Relaxed structures: PbZr0.25Ti0.75O3/KNbO3 on KNbO3(001)

Each layer is strained to the substrate's lattice, and an alloy is one ordered cell. In a superlattice, the layers' middles were held while the interfaces relaxed.

A superlattice of the two layers (K11Nb11O72Pb13Ti10Zr3), relaxed in r2SCAN:
120
Lattice="5.652 0 0 0 5.652 0 -0.0073 -0.0936 47.8993" pbc="T T T"
Ti 2.811 2.99 0.025
Nb 5.643 0.124 0.057
O 0.004 -0.003 1.985
K 2.821 0.002 1.978
O 2.812 2.845 1.991
K 5.645 2.839 1.977
Nb 2.822 2.713 3.95
O 1.405 1.452 3.985
O 4.239 1.452 3.98
O 1.406 4.286 3.996
O 4.24 4.285 3.99
Nb 5.649 5.541 4.028
O 5.649 0.017 5.991
O 2.825 2.838 5.996
K 5.65 2.801 6.001
K 2.825 5.631 6.002
Nb 0 0 7.992
O 1.413 1.413 7.992
O 4.239 1.413 7.992
Nb 2.826 2.826 7.992
O 1.413 4.239 7.992
O 4.239 4.239 7.992
O -0.001 0 9.99
K 2.825 0 9.99
K 0.001 2.826 9.99
O 2.827 2.826 9.99
Nb 0 0 11.988
O 1.413 1.413 11.989
O 4.239 1.413 11.988
Nb 2.826 2.826 11.988
O 1.413 4.239 11.989
O 4.239 4.239 11.988
O 0.001 0 13.986
K 2.827 0 13.986
K -0.001 2.826 13.986
O 2.825 2.826 13.986
Nb 5.538 -0.005 15.961
O 1.444 1.409 15.975
O 4.276 1.41 15.982
Nb 2.708 2.822 15.997
O 1.446 4.242 15.975
O 4.276 4.238 15.978
O 0.006 -0.009 17.968
K 2.829 0 17.96
O 2.813 2.823 17.964
K 5.645 2.82 17.965
Nb 0.118 0.005 19.93
O 4.193 1.396 19.929
O 4.196 4.24 19.943
O 1.386 1.397 19.98
Nb 2.942 2.851 19.999
O 1.375 4.219 19.985
O 5.505 -0.002 21.896
O 2.876 2.726 21.951
K 0.057 2.843 22.004
Pb 2.948 0.198 22.12
O 1.575 4.237 23.92
Zr 0.039 0.018 23.975
O 4.073 1.265 24.017
O 1.445 1.453 23.98
Ti 2.832 2.897 24.034
O 4.327 4.024 24.081
Pb 2.809 0.264 26.012
O 2.793 2.708 26.01
Pb 5.568 3.026 26.049
O 0.096 5.47 26.063
O 4.242 1.297 27.889
O 4.271 4.098 27.916
Ti 0.001 0.122 27.966
O 1.431 1.31 28.031
Ti 2.814 2.947 27.99
O 1.433 4.132 28.07
Pb 2.835 0.175 29.911
O 2.982 2.671 29.947
Pb 5.604 2.974 29.912
O 5.508 5.522 29.88
O 1.66 4.357 31.802
Zr -0.003 -0.036 31.948
O 1.252 1.63 31.868
Ti 2.823 2.79 31.948
O 4.394 3.95 32.028
O 3.986 1.223 32.094
Pb 2.819 -0.067 34.014
Pb 0.014 2.789 34.001
O 2.661 2.847 33.964
O 0.164 5.545 34.018
O 4.263 1.395 35.789
Ti -0.004 -0.05 35.936
Ti 2.822 2.776 35.936
O 4.201 4.22 35.864
O 1.443 1.332 36.008
O 1.381 4.157 36.083
Pb 2.825 -0.034 37.858
O 5.48 0.006 37.854
O 2.983 2.704 37.908
Pb 5.63 2.762 37.871
O 1.621 4.25 39.795
Zr 5.641 -0.033 39.936
O 1.319 1.514 39.861
Ti 2.816 2.804 39.899
O 3.994 1.162 40.008
O 4.405 3.886 39.967
Pb 2.815 0.224 41.985
O 2.801 2.661 41.961
Pb 5.522 2.959 42.015
O 0.032 5.422 42.022
O 4.21 1.212 43.899
Ti 2.771 2.904 43.941
O 4.257 4.033 43.929
Ti 5.644 0.056 43.953
O 1.407 1.249 43.964
O 1.393 4.08 43.993
Pb 2.805 0.213 45.893
O 2.863 2.613 45.907
Pb 5.565 2.998 45.902
O 5.608 5.448 45.903
O 1.411 1.264 47.843
O 1.403 4.083 47.84
O 4.219 1.265 47.874
O 4.228 4.079 47.858
